Relaxed surfaces of CuBS2 (Pna21)

Miller indices refer to the conventional cell with roughly a = 5.8 Å, b = 7.0 Å, c = 5.5 Å. A slab's termination, or an adsorbate's site, needn't be the most stable one. Unless it was free, the lattice is the bulk crystal's, which may come from another functional.

A (100) slab (8 B, 8 Cu and 16 S atoms), relaxed in r2SCAN+rVV10:
32
Lattice="5.6229 0 0 0 6.942 0 0 0 23.9981" pbc="T T F"
S 5.162 5.911 6.958
S 4.682 2.789 7.378
Cu 3.064 6.193 7.523
S 1.9 4.291 7.756
B 2.957 2.809 8.017
B 5.52 4.425 8.015
Cu 5.594 0.86 8.129
S 2.196 1.13 8.397
Cu 2.791 4.22 9.854
S 5.056 4.432 9.944
S 4.738 0.651 10.248
B 2.777 0.788 10.237
B 5.574 6.006 10.92
S 1.936 6.122 10.853
Cu 0.013 2.541 11.065
S 2.234 2.381 11.201
S 5.045 5.852 12.797
Cu 2.825 6.012 12.933
B 2.763 2.535 13.078
S 4.748 2.651 13.145
S 1.927 4.122 13.75
B 5.589 4.259 13.761
Cu 5.603 0.749 14.144
S 2.245 0.961 14.054
S 5.007 4.601 15.602
Cu 2.783 4.331 15.869
B 2.709 0.954 15.983
B 0.145 6.28 15.981
S 4.712 0.82 16.242
Cu 0.253 2.722 16.475
S 1.871 6.26 16.62
S 2.351 2.44 17.04

A (210) slab (16 B, 16 Cu and 32 S atoms), relaxed in r2SCAN+rVV10 with the first 25 atoms held:
64
Lattice="5.6229 0 0 0 15.0214 0 0 0 24.1114" pbc="T T F"
S 2.25 6.881 10.035
S 5.061 10.704 10.198
Cu 2.843 10.892 10.274
Cu 0.032 12.884 10.504
S 2.25 13.072 10.58
S 5.061 1.874 10.743
Cu 2.843 1.794 10.93
S 1.944 3.848 10.955
B 5.603 3.706 11.059
B 2.792 7.732 11.713
S 4.755 7.906 11.687
S 1.944 9.454 11.742
B 5.603 9.628 11.715
B 2.792 13.654 12.37
Cu 0.032 0.544 12.498
S 4.755 13.511 12.473
S 2.25 0.465 12.685
S 5.061 4.287 12.848
Cu 2.843 4.476 12.924
Cu 0.032 6.468 13.154
S 2.25 6.656 13.23
S 5.061 10.479 13.393
Cu 2.843 10.399 13.58
S 1.944 12.453 13.605
B 5.603 12.311 13.708
S 4.683 11.213 7.185
S 2.28 13.21 7.448
S 5.017 2.014 7.47
Cu 0.132 13.036 7.722
B 2.947 11.507 7.752
Cu 2.905 2.588 7.944
S 2.383 4.758 7.852
Cu 0.4 3.869 8.033
S 5.218 8.202 7.953
S 1.941 10.078 8.226
B 5.534 9.96 8.4
Cu 3.118 8.245 8.537
S 1.923 0.885 9.024
B 5.533 1.096 9.001
B 2.779 14.204 9.052
S 4.718 14.369 9.075
B 2.8 5.027 9.66
S 4.8 4.889 9.779
Cu 0.017 6.974 9.797
B 2.769 1.194 14.426
S 4.767 1.448 14.418
S 1.929 2.962 14.392
B 5.613 3.156 14.353
B 2.801 7.284 14.979
S 4.761 7.324 15.142
S 2.226 9.139 15.313
Cu 0.003 9.438 15.36
S 5.045 12.78 15.5
Cu 0.267 14.894 15.522
B 0.154 5.878 15.616
Cu 2.815 13.101 15.647
Cu 2.96 4.356 15.678
S 2.37 0.269 16.007
S 5.113 4.198 15.965
S 1.89 6.185 16.254
B 0.139 11.36 16.457
B 2.944 10.279 16.56
S 1.861 11.619 17.158
S 4.64 10.113 17.295
